Relaxed structures from a DFT study of SiMe3Cl adsorbed on hydroxylated rutile SnO2(110), with 4.7 terminal OH and 4.7 bridging OH per nm²

They can include metastable forms and reference structures, such as a clean host or a free molecule. Learned potentials proposed many of the starting structures, and made any amorphous part.

A slab (C3ClH33O108SiSn48), relaxed in r2SCAN+rVV10 with the first 90 atoms held:
194
Lattice="11.7086 0 0 4.0184 10.9974 0 0 0 36" pbc="T T F"
H 0.828 0.143 5.003
H 3.453 1.976 5.006
H 6.062 3.806 5
H 8.692 5.643 5.003
H 11.317 7.475 5.007
H 13.927 9.304 5.001
O 2.922 1.295 5.444
O 5.537 3.125 5.444
O 8.164 4.962 5.444
O 10.786 6.794 5.445
O 13.402 8.622 5.445
O 4.319 10.459 5.444
H 6.565 1.755 5.693
H 9.187 3.588 5.692
H 11.807 5.422 5.694
H 2.718 7.256 5.695
H 5.341 9.089 5.694
H 7.963 10.921 5.693
O 7.095 1.01 6.107
O 9.716 2.843 6.107
O 12.337 4.676 6.109
O 3.249 6.51 6.108
O 5.871 8.343 6.108
O 8.492 10.176 6.108
O 9.669 0.12 7.24
O 12.29 1.953 7.241
O 3.202 3.786 7.242
O 5.824 5.619 7.24
O 8.445 7.452 7.241
O 11.066 9.284 7.242
Sn 2.659 1.777 7.392
Sn 5.279 3.61 7.392
Sn 7.901 5.443 7.391
Sn 10.522 7.275 7.392
Sn 13.143 9.109 7.392
Sn 4.056 10.942 7.392
Sn 8.5 1.793 7.465
Sn 11.122 3.626 7.466
Sn 2.034 5.459 7.466
Sn 4.655 7.292 7.465
Sn 7.277 9.125 7.465
Sn 9.898 10.958 7.466
O 4.719 1.633 7.638
O 7.339 3.466 7.635
O 9.961 5.299 7.638
O 12.582 7.132 7.638
O 3.494 8.965 7.635
O 6.116 10.798 7.637
O 7.262 0.776 8.745
O 9.883 2.609 8.745
O 12.504 4.442 8.746
O 3.417 6.274 8.745
O 6.038 8.107 8.745
O 8.659 9.94 8.746
O 11.658 0.071 9.449
O 2.571 1.904 9.449
O 5.192 3.738 9.449
O 7.813 5.571 9.449
O 10.434 7.403 9.45
O 13.056 9.236 9.45
Sn 1.314 0.911 10.747
O 5.114 1.058 10.712
Sn 3.936 2.744 10.747
O 7.735 2.891 10.712
Sn 6.556 4.577 10.747
O 10.356 4.724 10.713
Sn 9.178 6.41 10.747
O 12.977 6.557 10.713
Sn 11.799 8.243 10.747
O 3.89 8.39 10.713
Sn 14.42 10.076 10.748
O 6.511 10.223 10.714
Sn 7.173 0.904 10.802
Sn 9.794 2.737 10.802
Sn 12.415 4.57 10.802
Sn 3.328 6.403 10.802
Sn 5.949 8.236 10.802
Sn 8.57 10.069 10.803
O 9.226 0.759 10.857
O 11.847 2.592 10.857
O 2.76 4.425 10.857
O 5.381 6.258 10.858
O 8.002 8.091 10.858
O 10.623 9.924 10.857
O 2.657 1.782 12.054
O 5.278 3.615 12.054
O 7.899 5.448 12.054
O 10.52 7.28 12.055
O 13.141 9.114 12.055
O 4.054 10.947 12.054
O 7.123 0.976 12.848
O 9.744 2.808 12.847
O 12.366 4.642 12.848
O 3.277 6.474 12.848
O 5.899 8.307 12.848
O 8.52 10.14 12.849
O 9.642 0.164 14.044
O 12.264 1.997 14.044
O 3.176 3.83 14.044
O 5.797 5.662 14.044
O 8.418 7.497 14.045
O 11.039 9.329 14.044
Sn 11.695 0.019 14.1
Sn 2.608 1.852 14.1
Sn 5.229 3.685 14.101
Sn 7.849 5.518 14.099
Sn 10.471 7.351 14.1
Sn 13.092 9.184 14.1
Sn 5.845 0.012 14.153
O 4.667 1.698 14.191
Sn 8.466 1.846 14.156
O 7.288 3.531 14.188
Sn 11.087 3.678 14.153
O 9.909 5.365 14.192
Sn 13.709 5.512 14.156
O 12.53 7.197 14.191
Sn 4.62 7.343 14.154
O 3.442 9.03 14.19
Sn 7.242 9.177 14.156
O 6.064 10.863 14.189
O 7.209 0.848 15.453
O 9.832 2.684 15.451
O 12.453 4.514 15.451
O 3.367 6.351 15.454
O 5.987 8.179 15.451
O 8.61 10.016 15.455
O 11.607 0.143 16.155
O 2.524 1.975 16.156
O 5.142 3.808 16.158
O 7.76 5.646 16.155
O 10.382 7.482 16.157
O 13.002 9.312 16.157
O 5.068 1.119 17.285
O 7.683 2.954 17.251
O 10.307 4.787 17.266
O 12.925 6.619 17.256
O 3.84 8.451 17.269
O 6.456 10.281 17.253
Sn 1.281 0.959 17.433
Sn 3.903 2.793 17.439
Sn 6.524 4.626 17.436
Sn 9.147 6.456 17.433
Sn 11.768 8.291 17.436
Sn 14.387 10.124 17.437
Sn 7.127 0.978 17.509
Sn 9.744 2.81 17.509
Sn 12.368 4.639 17.507
Sn 3.275 6.475 17.514
Sn 5.899 8.306 17.506
Sn 8.518 10.141 17.512
O 9.202 0.8 17.653
O 11.819 2.63 17.657
O 2.738 4.466 17.652
O 5.354 6.3 17.667
O 7.977 8.129 17.664
O 10.597 9.967 17.682
O 2.685 1.74 18.793
O 5.309 3.578 18.797
O 7.933 5.407 18.794
O 10.544 7.253 18.796
O 13.17 9.076 18.796
O 4.084 10.908 18.794
H 3.212 0.987 19.202
H 5.84 2.837 19.214
H 8.467 4.657 19.203
H 11.072 6.527 19.241
H 13.699 8.328 19.212
H 4.613 10.163 19.207
O 12.142 5.126 19.446
O 6.915 1.497 19.456
O 9.464 3.286 19.454
O 3.001 6.959 19.459
O 5.65 8.797 19.457
O 8.204 10.594 19.459
H 7.621 9.921 19.843
H 8.898 2.615 19.866
H 11.631 4.461 19.927
H 2.441 6.296 19.89
H 5.14 8.112 19.911
H 6.509 0.786 19.97
H 8.475 7.685 20.539
H 10.802 9.664 20.525
C 8.375 7.789 21.62
C 10.675 9.836 21.596
H 9.978 10.668 21.735
H 7.593 8.529 21.819
H 8.034 6.832 22.019
H 11.642 10.111 22.021
Cl 11.359 6.778 22.114
Si 9.976 8.314 22.402
C 9.792 8.537 24.239
H 9.081 9.339 24.456
H 9.423 7.624 24.71
H 10.745 8.795 24.703

A slab (C3ClH33O108SiSn48), relaxed in r2SCAN+rVV10 with the first 90 atoms held:
194
Lattice="11.7086 0 0 4.0184 10.9974 0 0 0 36" pbc="T T F"
H 0.828 0.143 5.003
H 3.453 1.976 5.006
H 6.062 3.806 5
H 8.692 5.643 5.003
H 11.317 7.475 5.007
H 13.927 9.304 5.001
O 2.922 1.295 5.444
O 5.537 3.125 5.444
O 8.164 4.962 5.444
O 10.786 6.794 5.445
O 13.402 8.622 5.445
O 4.319 10.459 5.444
H 6.565 1.755 5.693
H 9.187 3.588 5.692
H 11.807 5.422 5.694
H 2.718 7.256 5.695
H 5.341 9.089 5.694
H 7.963 10.921 5.693
O 7.095 1.01 6.107
O 9.716 2.843 6.107
O 12.337 4.676 6.109
O 3.249 6.51 6.108
O 5.871 8.343 6.108
O 8.492 10.176 6.108
O 9.669 0.12 7.24
O 12.29 1.953 7.241
O 3.202 3.786 7.242
O 5.824 5.619 7.24
O 8.445 7.452 7.241
O 11.066 9.284 7.242
Sn 2.659 1.777 7.392
Sn 5.279 3.61 7.392
Sn 7.901 5.443 7.391
Sn 10.522 7.275 7.392
Sn 13.143 9.109 7.392
Sn 4.056 10.942 7.392
Sn 8.5 1.793 7.465
Sn 11.122 3.626 7.466
Sn 2.034 5.459 7.466
Sn 4.655 7.292 7.465
Sn 7.277 9.125 7.465
Sn 9.898 10.958 7.466
O 4.719 1.633 7.638
O 7.339 3.466 7.635
O 9.961 5.299 7.638
O 12.582 7.132 7.638
O 3.494 8.965 7.635
O 6.116 10.798 7.637
O 7.262 0.776 8.745
O 9.883 2.609 8.745
O 12.504 4.442 8.746
O 3.417 6.274 8.745
O 6.038 8.107 8.745
O 8.659 9.94 8.746
O 11.658 0.071 9.449
O 2.571 1.904 9.449
O 5.192 3.738 9.449
O 7.813 5.571 9.449
O 10.434 7.403 9.45
O 13.056 9.236 9.45
Sn 1.314 0.911 10.747
O 5.114 1.058 10.712
Sn 3.936 2.744 10.747
O 7.735 2.891 10.712
Sn 6.556 4.577 10.747
O 10.356 4.724 10.713
Sn 9.178 6.41 10.747
O 12.977 6.557 10.713
Sn 11.799 8.243 10.747
O 3.89 8.39 10.713
Sn 14.42 10.076 10.748
O 6.511 10.223 10.714
Sn 7.173 0.904 10.802
Sn 9.794 2.737 10.802
Sn 12.415 4.57 10.802
Sn 3.328 6.403 10.802
Sn 5.949 8.236 10.802
Sn 8.57 10.069 10.803
O 9.226 0.759 10.857
O 11.847 2.592 10.857
O 2.76 4.425 10.857
O 5.381 6.258 10.858
O 8.002 8.091 10.858
O 10.623 9.924 10.857
O 2.657 1.782 12.054
O 5.278 3.615 12.054
O 7.899 5.448 12.054
O 10.52 7.28 12.055
O 13.141 9.114 12.055
O 4.054 10.947 12.054
O 7.122 0.976 12.847
O 9.743 2.809 12.847
O 12.365 4.643 12.847
O 3.278 6.475 12.849
O 5.898 8.307 12.849
O 8.52 10.14 12.848
O 9.642 0.165 14.043
O 12.262 1.997 14.043
O 3.175 3.831 14.045
O 5.796 5.664 14.043
O 8.417 7.496 14.046
O 11.039 9.33 14.044
Sn 11.694 0.02 14.101
Sn 2.607 1.853 14.1
Sn 5.228 3.686 14.101
Sn 7.848 5.518 14.099
Sn 10.471 7.352 14.098
Sn 13.092 9.184 14.101
Sn 5.845 0.013 14.155
O 4.666 1.699 14.191
Sn 8.465 1.846 14.153
O 7.287 3.531 14.189
Sn 11.087 3.679 14.152
O 9.908 5.365 14.192
Sn 13.709 5.513 14.155
O 12.529 7.198 14.189
Sn 4.621 7.345 14.157
O 3.443 9.031 14.191
Sn 7.241 9.177 14.155
O 6.063 10.864 14.19
O 9.831 2.683 15.45
O 12.453 4.513 15.45
O 7.211 0.852 15.452
O 3.365 6.351 15.455
O 5.987 8.182 15.455
O 8.609 10.014 15.451
O 11.604 0.146 16.159
O 2.517 1.979 16.155
O 5.141 3.815 16.157
O 7.757 5.644 16.156
O 10.384 7.481 16.154
O 13.006 9.31 16.157
O 5.063 1.122 17.26
O 7.684 2.957 17.271
O 10.306 4.784 17.263
O 12.919 6.617 17.255
O 3.841 8.453 17.273
O 6.461 10.286 17.258
Sn 1.281 0.958 17.437
Sn 3.901 2.794 17.433
Sn 6.519 4.63 17.444
Sn 9.147 6.458 17.424
Sn 11.766 8.293 17.437
Sn 14.386 10.123 17.441
Sn 7.121 0.979 17.51
Sn 9.745 2.807 17.504
Sn 12.366 4.641 17.506
Sn 3.274 6.477 17.514
Sn 5.9 8.309 17.515
Sn 8.52 10.142 17.506
O 9.199 0.801 17.663
O 11.82 2.633 17.663
O 2.732 4.467 17.66
O 5.352 6.303 17.667
O 7.981 8.131 17.664
O 10.597 9.966 17.661
O 2.687 1.742 18.793
O 5.302 3.574 18.791
O 7.941 5.41 18.792
O 10.547 7.238 18.794
O 13.169 9.071 18.795
O 4.084 10.906 18.798
H 3.221 0.995 19.202
H 5.831 2.835 19.214
H 8.469 4.652 19.187
H 11.078 6.489 19.202
H 13.7 8.315 19.203
H 4.61 10.16 19.216
O 6.863 1.454 19.461
O 9.481 3.286 19.457
O 12.098 5.12 19.457
O 2.97 6.959 19.451
O 5.675 8.824 19.457
O 8.264 10.632 19.453
H 6.326 0.775 19.893
H 8.941 2.608 19.888
H 11.576 4.432 19.893
H 2.445 6.272 19.885
H 7.733 9.948 19.886
H 5.302 8.094 19.974
H 8.327 7.738 20.597
H 8.855 4.752 21.427
Cl 5.63 5.98 21.371
C 8.132 7.923 21.655
H 7.468 8.787 21.74
H 9.081 8.175 22.136
C 8.471 4.956 22.427
Si 7.354 6.441 22.459
H 7.949 4.063 22.777
H 9.329 5.123 23.085
C 6.8 6.821 24.194
H 6.096 7.655 24.206
H 6.309 5.959 24.648
H 7.655 7.092 24.818

A slab (C3ClH33O108SiSn48), relaxed in r2SCAN+rVV10 with the first 90 atoms held:
194
Lattice="11.7086 0 0 4.0184 10.9974 0 0 0 36" pbc="T T F"
H 0.828 0.143 5.003
H 3.453 1.976 5.006
H 6.062 3.806 5
H 8.692 5.643 5.003
H 11.317 7.475 5.007
H 13.927 9.304 5.001
O 2.922 1.295 5.444
O 5.537 3.125 5.444
O 8.164 4.962 5.444
O 10.786 6.794 5.445
O 13.402 8.622 5.445
O 4.319 10.459 5.444
H 6.565 1.755 5.693
H 9.187 3.588 5.692
H 11.807 5.422 5.694
H 2.718 7.256 5.695
H 5.341 9.089 5.694
H 7.963 10.921 5.693
O 7.095 1.01 6.107
O 9.716 2.843 6.107
O 12.337 4.676 6.109
O 3.249 6.51 6.108
O 5.871 8.343 6.108
O 8.492 10.176 6.108
O 9.669 0.12 7.24
O 12.29 1.953 7.241
O 3.202 3.786 7.242
O 5.824 5.619 7.24
O 8.445 7.452 7.241
O 11.066 9.284 7.242
Sn 2.659 1.777 7.392
Sn 5.279 3.61 7.392
Sn 7.901 5.443 7.391
Sn 10.522 7.275 7.392
Sn 13.143 9.109 7.392
Sn 4.056 10.942 7.392
Sn 8.5 1.793 7.465
Sn 11.122 3.626 7.466
Sn 2.034 5.459 7.466
Sn 4.655 7.292 7.465
Sn 7.277 9.125 7.465
Sn 9.898 10.958 7.466
O 4.719 1.633 7.638
O 7.339 3.466 7.635
O 9.961 5.299 7.638
O 12.582 7.132 7.638
O 3.494 8.965 7.635
O 6.116 10.798 7.637
O 7.262 0.776 8.745
O 9.883 2.609 8.745
O 12.504 4.442 8.746
O 3.417 6.274 8.745
O 6.038 8.107 8.745
O 8.659 9.94 8.746
O 11.658 0.071 9.449
O 2.571 1.904 9.449
O 5.192 3.738 9.449
O 7.813 5.571 9.449
O 10.434 7.403 9.45
O 13.056 9.236 9.45
Sn 1.314 0.911 10.747
O 5.114 1.058 10.712
Sn 3.936 2.744 10.747
O 7.735 2.891 10.712
Sn 6.556 4.577 10.747
O 10.356 4.724 10.713
Sn 9.178 6.41 10.747
O 12.977 6.557 10.713
Sn 11.799 8.243 10.747
O 3.89 8.39 10.713
Sn 14.42 10.076 10.748
O 6.511 10.223 10.714
Sn 7.173 0.904 10.802
Sn 9.794 2.737 10.802
Sn 12.415 4.57 10.802
Sn 3.328 6.403 10.802
Sn 5.949 8.236 10.802
Sn 8.57 10.069 10.803
O 9.226 0.759 10.857
O 11.847 2.592 10.857
O 2.76 4.425 10.857
O 5.381 6.258 10.858
O 8.002 8.091 10.858
O 10.623 9.924 10.857
O 2.657 1.782 12.054
O 5.278 3.615 12.054
O 7.899 5.448 12.054
O 10.52 7.28 12.055
O 13.141 9.114 12.055
O 4.054 10.947 12.054
O 7.122 0.977 12.847
O 9.743 2.81 12.847
O 12.365 4.643 12.847
O 3.278 6.475 12.848
O 5.899 8.308 12.849
O 8.519 10.141 12.849
O 9.641 0.166 14.042
O 12.262 1.998 14.043
O 3.175 3.832 14.044
O 5.796 5.663 14.043
O 8.417 7.497 14.045
O 11.04 9.331 14.043
Sn 11.694 0.02 14.101
Sn 2.606 1.854 14.1
Sn 5.228 3.686 14.1
Sn 7.849 5.519 14.098
Sn 10.471 7.353 14.098
Sn 13.092 9.185 14.101
Sn 5.844 0.014 14.154
O 4.666 1.7 14.191
Sn 8.465 1.846 14.153
O 7.287 3.532 14.191
Sn 11.087 3.68 14.152
O 9.908 5.366 14.192
Sn 13.708 5.513 14.156
O 12.53 7.198 14.189
Sn 4.621 7.345 14.155
O 3.443 9.031 14.191
Sn 7.241 9.178 14.157
O 6.063 10.864 14.191
O 9.831 2.683 15.45
O 12.453 4.513 15.449
O 7.21 0.852 15.453
O 3.366 6.351 15.455
O 5.986 8.18 15.455
O 8.61 10.016 15.452
O 11.602 0.148 16.158
O 2.518 1.983 16.156
O 5.138 3.814 16.157
O 7.758 5.646 16.154
O 10.383 7.484 16.153
O 13.006 9.313 16.157
O 12.92 6.618 17.249
O 6.46 10.287 17.247
O 5.063 1.123 17.269
O 7.684 2.956 17.267
O 10.304 4.786 17.259
O 3.842 8.455 17.275
Sn 1.281 0.96 17.434
Sn 3.9 2.796 17.438
Sn 6.52 4.629 17.434
Sn 9.147 6.461 17.424
Sn 11.767 8.294 17.436
Sn 14.386 10.126 17.444
Sn 7.122 0.978 17.51
Sn 9.745 2.809 17.506
Sn 12.365 4.644 17.505
Sn 3.274 6.479 17.514
Sn 5.898 8.311 17.514
Sn 8.518 10.143 17.509
O 9.199 0.803 17.665
O 11.82 2.635 17.661
O 2.732 4.469 17.664
O 5.354 6.303 17.675
O 7.978 8.13 17.659
O 10.596 9.969 17.665
O 2.687 1.742 18.794
O 5.31 3.577 18.796
O 7.936 5.407 18.788
O 10.549 7.239 18.79
O 13.168 9.073 18.794
O 4.086 10.91 18.797
H 3.219 0.993 19.202
H 5.84 2.826 19.203
H 8.475 4.659 19.19
H 11.079 6.49 19.199
H 13.698 8.316 19.202
H 4.618 10.168 19.216
O 2.964 6.97 19.446
O 6.866 1.468 19.46
O 9.483 3.299 19.456
O 12.093 5.122 19.455
O 5.697 8.847 19.453
O 8.239 10.612 19.457
H 6.347 0.786 19.909
H 8.938 2.627 19.893
H 11.562 4.436 19.885
H 2.455 6.279 19.893
H 7.663 9.941 19.856
H 5.317 8.149 20.01
H 7.98 7.413 20.477
H 7.035 4.297 21.024
C 8.177 7.465 21.548
H 9.235 7.242 21.707
H 7.998 8.49 21.88
C 7.391 4.499 22.036
Cl 5.118 6.705 21.981
H 8.454 4.249 22.081
Si 7.103 6.279 22.492
H 6.853 3.834 22.715
C 7.263 6.54 24.326
H 7.044 7.574 24.597
H 8.282 6.314 24.652
H 6.581 5.892 24.879

A slab (C3ClH33O108SiSn48), relaxed in r2SCAN+rVV10 with the first 90 atoms held:
194
Lattice="11.7086 0 0 4.0184 10.9974 0 0 0 36" pbc="T T F"
H 0.828 0.143 5.003
H 3.453 1.976 5.006
H 6.062 3.806 5
H 8.692 5.643 5.003
H 11.317 7.475 5.007
H 13.927 9.304 5.001
O 2.922 1.295 5.444
O 5.537 3.125 5.444
O 8.164 4.962 5.444
O 10.786 6.794 5.445
O 13.402 8.622 5.445
O 4.319 10.459 5.444
H 6.565 1.755 5.693
H 9.187 3.588 5.692
H 11.807 5.422 5.694
H 2.718 7.256 5.695
H 5.341 9.089 5.694
H 7.963 10.921 5.693
O 7.095 1.01 6.107
O 9.716 2.843 6.107
O 12.337 4.676 6.109
O 3.249 6.51 6.108
O 5.871 8.343 6.108
O 8.492 10.176 6.108
O 9.669 0.12 7.24
O 12.29 1.953 7.241
O 3.202 3.786 7.242
O 5.824 5.619 7.24
O 8.445 7.452 7.241
O 11.066 9.284 7.242
Sn 2.659 1.777 7.392
Sn 5.279 3.61 7.392
Sn 7.901 5.443 7.391
Sn 10.522 7.275 7.392
Sn 13.143 9.109 7.392
Sn 4.056 10.942 7.392
Sn 8.5 1.793 7.465
Sn 11.122 3.626 7.466
Sn 2.034 5.459 7.466
Sn 4.655 7.292 7.465
Sn 7.277 9.125 7.465
Sn 9.898 10.958 7.466
O 4.719 1.633 7.638
O 7.339 3.466 7.635
O 9.961 5.299 7.638
O 12.582 7.132 7.638
O 3.494 8.965 7.635
O 6.116 10.798 7.637
O 7.262 0.776 8.745
O 9.883 2.609 8.745
O 12.504 4.442 8.746
O 3.417 6.274 8.745
O 6.038 8.107 8.745
O 8.659 9.94 8.746
O 11.658 0.071 9.449
O 2.571 1.904 9.449
O 5.192 3.738 9.449
O 7.813 5.571 9.449
O 10.434 7.403 9.45
O 13.056 9.236 9.45
Sn 1.314 0.911 10.747
O 5.114 1.058 10.712
Sn 3.936 2.744 10.747
O 7.735 2.891 10.712
Sn 6.556 4.577 10.747
O 10.356 4.724 10.713
Sn 9.178 6.41 10.747
O 12.977 6.557 10.713
Sn 11.799 8.243 10.747
O 3.89 8.39 10.713
Sn 14.42 10.076 10.748
O 6.511 10.223 10.714
Sn 7.173 0.904 10.802
Sn 9.794 2.737 10.802
Sn 12.415 4.57 10.802
Sn 3.328 6.403 10.802
Sn 5.949 8.236 10.802
Sn 8.57 10.069 10.803
O 9.226 0.759 10.857
O 11.847 2.592 10.857
O 2.76 4.425 10.857
O 5.381 6.258 10.858
O 8.002 8.091 10.858
O 10.623 9.924 10.857
O 2.657 1.782 12.054
O 5.278 3.615 12.054
O 7.899 5.448 12.054
O 10.52 7.28 12.055
O 13.141 9.114 12.055
O 4.054 10.947 12.054
O 7.123 0.977 12.847
O 9.744 2.809 12.848
O 12.366 4.642 12.848
O 3.278 6.474 12.849
O 5.899 8.307 12.848
O 8.52 10.14 12.848
O 9.642 0.165 14.043
O 12.262 1.996 14.043
O 3.176 3.831 14.045
O 5.798 5.663 14.044
O 8.418 7.496 14.044
O 11.04 9.329 14.044
Sn 11.695 0.019 14.101
Sn 2.607 1.852 14.098
Sn 5.229 3.686 14.098
Sn 7.85 5.518 14.099
Sn 10.471 7.351 14.1
Sn 13.093 9.184 14.101
Sn 5.845 0.013 14.153
O 4.667 1.699 14.19
Sn 8.467 1.846 14.154
O 7.288 3.531 14.19
Sn 11.088 3.678 14.154
O 9.909 5.364 14.191
Sn 13.709 5.512 14.157
O 12.531 7.197 14.189
Sn 4.622 7.344 14.154
O 3.443 9.03 14.191
Sn 7.242 9.177 14.157
O 6.064 10.863 14.189
O 7.213 0.849 15.449
O 8.61 10.015 15.45
O 9.832 2.684 15.453
O 12.454 4.513 15.451
O 3.369 6.35 15.456
O 5.986 8.179 15.454
O 11.604 0.144 16.159
O 2.517 1.981 16.153
O 5.141 3.816 16.155
O 7.762 5.645 16.157
O 10.383 7.477 16.155
O 13.008 9.311 16.157
O 12.922 6.616 17.247
O 6.461 10.287 17.247
O 5.065 1.122 17.258
O 7.684 2.952 17.265
O 10.306 4.785 17.269
O 3.845 8.452 17.284
Sn 1.282 0.96 17.435
Sn 3.902 2.792 17.428
Sn 6.525 4.626 17.433
Sn 9.146 6.459 17.437
Sn 11.767 8.291 17.434
Sn 14.388 10.124 17.443
Sn 7.125 0.973 17.504
Sn 9.744 2.809 17.512
Sn 12.366 4.641 17.507
Sn 3.275 6.477 17.514
Sn 5.903 8.311 17.512
Sn 8.52 10.142 17.507
O 9.2 0.8 17.664
O 11.822 2.634 17.663
O 2.736 4.464 17.661
O 5.356 6.301 17.684
O 7.98 8.132 17.653
O 10.597 9.965 17.659
O 2.691 1.743 18.79
O 5.311 3.571 18.793
O 7.928 5.408 18.796
O 10.551 7.242 18.794
O 13.171 9.07 18.794
O 4.085 10.911 18.797
H 3.225 0.995 19.2
H 5.842 2.812 19.188
H 8.459 4.661 19.21
H 11.081 6.499 19.21
H 13.697 8.315 19.205
H 4.617 10.173 19.219
O 6.857 1.461 19.451
O 9.48 3.295 19.459
O 12.123 5.137 19.455
O 2.959 6.936 19.455
O 5.704 8.848 19.452
O 8.249 10.626 19.452
H 6.337 0.779 19.902
H 8.965 2.61 19.908
H 11.629 4.449 19.921
H 2.393 6.258 19.856
H 7.683 9.958 19.869
H 5.337 8.137 19.996
H 5.635 6.055 20.508
H 3.358 3.956 20.595
H 6.493 3.13 21.346
C 5.463 6.253 21.57
C 3.268 4.108 21.673
H 4.696 7.024 21.666
H 2.479 4.842 21.851
H 6.391 6.618 22.013
H 2.949 3.165 22.122
C 6.202 3.383 22.368
Si 4.88 4.69 22.396
H 5.862 2.467 22.857
H 7.092 3.731 22.896
Cl 4.523 5.146 24.394
